Relaxed crystal structures

KAu5 (P6/mmm), relaxed in r2SCAN:
{"group": "P6/mmm", "cell": {"a": 5.727, "c": 4.514}, "sites": [["K", "1a", 0, 0, 0], ["Au", "2c", "1/3", "2/3", 0], ["Au", "3g", 0.5, 0, 0.5]]}

CsBaAu4 (P6/mmm), relaxed in r2SCAN:
{"group": "P6/mmm", "cell": {"a": 4.804, "c": 9.292}, "sites": [["Ba", "1a", 0, 0, 0], ["Cs", "1b", 0, 0, 0.5], ["Au", "4h", "1/3", "2/3", 0.2189]]}

CsLaAu4 (P6/mmm), relaxed in r2SCAN:
{"group": "P6/mmm", "cell": {"a": 4.823, "c": 8.787}, "sites": [["La", "1a", 0, 0, 0], ["Cs", "1b", 0, 0, 0.5], ["Au", "4h", "1/3", "2/3", 0.1864]]}

CsYAu4 (P6/mmm), relaxed in r2SCAN:
{"group": "P6/mmm", "cell": {"a": 4.73, "c": 8.727}, "sites": [["Y", "1a", 0, 0, 0], ["Cs", "1b", 0, 0, 0.5], ["Au", "4h", "1/3", "2/3", 0.1762]]}

CsThAu4 (P6/mmm), relaxed in r2SCAN:
{"group": "P6/mmm", "cell": {"a": 4.794, "c": 8.797}, "sites": [["Th", "1a", 0, 0, 0], ["Cs", "1b", 0, 0, 0.5], ["Au", "4h", "1/3", "2/3", 0.1779]]}

NbAu2 (P6/mmm), relaxed in r2SCAN:
{"group": "P6/mmm", "cell": {"a": 4.662, "c": 2.743}, "sites": [["Nb", "1a", 0, 0, 0], ["Au", "2d", "1/3", "2/3", 0.5]]}

CsThAu4 (P6/mmm), relaxed in r2SCAN:
{"group": "P6/mmm", "cell": {"a": 4.772, "c": 17.438}, "sites": [["Th", "2e", 0, 0, 0.1017], ["Cs", "2e", 0, 0, 0.3558], ["Au", "2c", "1/3", "2/3", 0], ["Au", "4h", "1/3", "2/3", 0.1894], ["Au", "2d", "1/3", "2/3", 0.5]]}

CsThAu4 (R3m), relaxed in r2SCAN:
{"group": "R3m", "cell": {"a": 4.798, "c": 27.684}, "sites": [["Th", "3a", 0, 0, 0], ["Cs", "3a", 0, 0, 0.1565], ["Au", "3a", 0, 0, 0.282], ["Au", "3a", 0, 0, 0.3922], ["Au", "3a", 0, 0, 0.6084], ["Au", "3a", 0, 0, 0.7233]]}
